Relaxed structures: P63/mmc C(0001) on P-6m2 WC(11-20)

8 cells of C(0001) on 3 of WC(11-20), with [11-20] along [1-100]; the film is strained by +2.4% and −0.1% in the plane and +0.3% along its normal. The learned potential PET-MAD placed the film on the substrate, for up to three pairs of terminations. DFT then relaxed up to 6 Å on each side of the interface, with the rest of the substrate held and the rest of the film rigid, and the same atoms of each slab alone.

The interface (C88W24), relaxed in r2SCAN+rVV10:
112
Lattice="0 5.0315 0 -8.4986 0 0 0 0 36" pbc="T T F"
C -7.081 0.961 6.547
C -4.248 0.961 6.547
C -1.415 0.961 6.547
W -5.666 2.423 6.514
W -2.833 2.423 6.514
W 0 2.423 6.514
W -5.665 0.006 7.811
W -2.832 0.006 7.811
W 0.001 0.006 7.811
C -7.083 3.365 7.843
C -4.25 3.365 7.843
C -1.417 3.365 7.843
C -7.084 0.836 9.312
C -4.251 0.836 9.312
C -1.418 0.836 9.312
W -5.666 2.526 9.312
W -2.833 2.526 9.312
W 0 2.526 9.312
W -8.498 0 10.757
W -5.665 0 10.757
W -2.832 0 10.757
C -7.084 3.351 10.761
C -4.252 3.351 10.761
C -1.419 3.351 10.761
C -7.084 0.844 12.206
C -4.249 0.843 12.204
C -1.414 0.844 12.206
W -5.667 2.515 12.213
W -2.833 2.516 12.213
W 0 2.517 12.211
W -5.665 0.006 13.654
W -2.833 0.005 13.653
W 0 0.014 13.665
C -7.083 3.362 13.658
C -4.249 3.362 13.656
C -1.416 3.362 13.658
C -7.07 0.842 15.146
C -4.249 0.835 15.132
C -1.427 0.842 15.145
W -5.666 2.532 15.125
W -2.832 2.532 15.125
W 0 2.54 15.128
C -7.082 3.496 16.354
C -4.249 3.501 16.364
C -1.415 3.495 16.354
W -5.656 4.965 16.527
W -2.841 4.965 16.527
W 0 4.974 16.511
C -4.965 0.471 18.939
C -3.52 0.472 18.937
C -5.661 1.736 19.05
C -2.824 1.736 19.048
C -2.823 4.234 19.049
C -7.78 0.47 19.127
C -0.705 0.47 19.126
C -7.08 1.744 19.148
C -1.405 1.743 19.144
C -4.949 2.975 19.078
C -3.536 2.976 19.077
C -5.663 4.234 19.05
C -0.709 2.985 19.25
C -7.081 4.236 19.189
C -1.405 4.235 19.185
C -7.777 2.985 19.251
C -3.442 0.53 22.446
C -4.149 1.787 22.446
C -3.444 3.044 22.45
C -5.567 4.304 22.449
C -4.147 4.303 22.445
C -7.694 0.529 22.465
C -6.274 0.53 22.454
C -2.022 0.531 22.456
C -8.396 1.788 22.47
C -5.569 1.788 22.451
C -1.317 1.789 22.465
C -7.691 3.045 22.47
C -6.272 3.046 22.459
C -2.024 3.045 22.46
C -8.398 4.302 22.469
C -1.319 4.303 22.462
C -7.837 0.529 25.837
C -5.007 0.529 25.837
C -3.587 0.529 25.837
C -0.758 0.529 25.837
C -7.132 1.787 25.837
C -5.712 1.787 25.837
C -2.883 1.787 25.837
C -1.463 1.787 25.837
C -7.837 3.045 25.837
C -5.007 3.045 25.837
C -3.587 3.045 25.837
C -0.758 3.045 25.837
C -7.132 4.303 25.837
C -5.712 4.303 25.837
C -2.883 4.303 25.837
C -1.463 4.303 25.837
C -7.824 0.519 29.351
C -6.404 0.519 29.351
C -3.575 0.519 29.351
C -2.155 0.519 29.351
C -5.699 1.777 29.351
C -4.279 1.777 29.351
C -1.45 1.777 29.351
C -0.03 1.777 29.351
C -7.824 3.035 29.351
C -6.404 3.035 29.351
C -3.575 3.035 29.351
C -2.155 3.035 29.351
C -5.699 4.293 29.351
C -4.279 4.293 29.351
C -1.45 4.293 29.351
C -0.03 4.293 29.351

The strained slab of P63/mmc C(0001) alone (C64), relaxed in r2SCAN+rVV10:
64
Lattice="0 5.0315 0 -8.4986 0 0 0 0 24" pbc="T T F"
C -7.749 0.505 6.742
C -4.92 0.505 6.743
C -3.5 0.505 6.743
C -0.67 0.505 6.743
C -7.044 1.763 6.743
C -5.624 1.763 6.743
C -2.795 1.763 6.744
C -1.375 1.763 6.744
C -7.749 3.02 6.742
C -4.92 3.02 6.743
C -3.5 3.02 6.742
C -0.67 3.021 6.743
C -7.044 4.278 6.743
C -5.624 4.278 6.743
C -2.795 4.278 6.743
C -1.375 4.278 6.742
C -7.689 0.521 10.258
C -6.269 0.521 10.257
C -3.44 0.521 10.257
C -2.02 0.521 10.257
C -8.393 1.779 10.257
C -5.564 1.779 10.257
C -4.144 1.779 10.257
C -1.315 1.779 10.257
C -7.689 3.037 10.257
C -6.269 3.037 10.258
C -3.44 3.037 10.258
C -2.02 3.037 10.258
C -8.393 4.295 10.257
C -5.564 4.295 10.257
C -4.144 4.295 10.257
C -1.315 4.295 10.258
C -7.691 0.521 13.744
C -4.862 0.522 13.744
C -3.441 0.521 13.744
C -0.612 0.522 13.744
C -6.986 1.78 13.744
C -5.566 1.779 13.744
C -2.737 1.78 13.744
C -1.317 1.779 13.744
C -7.691 3.037 13.744
C -4.862 3.037 13.744
C -3.441 3.037 13.744
C -0.612 3.037 13.744
C -6.986 4.295 13.744
C -5.566 4.295 13.744
C -2.737 4.295 13.744
C -1.317 4.295 13.744
C -7.678 0.512 17.258
C -6.258 0.512 17.258
C -3.429 0.512 17.258
C -2.009 0.512 17.258
C -8.383 1.77 17.258
C -5.554 1.77 17.258
C -4.134 1.77 17.258
C -1.304 1.77 17.258
C -7.678 3.028 17.258
C -6.258 3.027 17.258
C -3.429 3.028 17.258
C -2.009 3.027 17.258
C -8.383 4.285 17.258
C -5.554 4.285 17.258
C -4.134 4.285 17.258
C -1.304 4.285 17.258
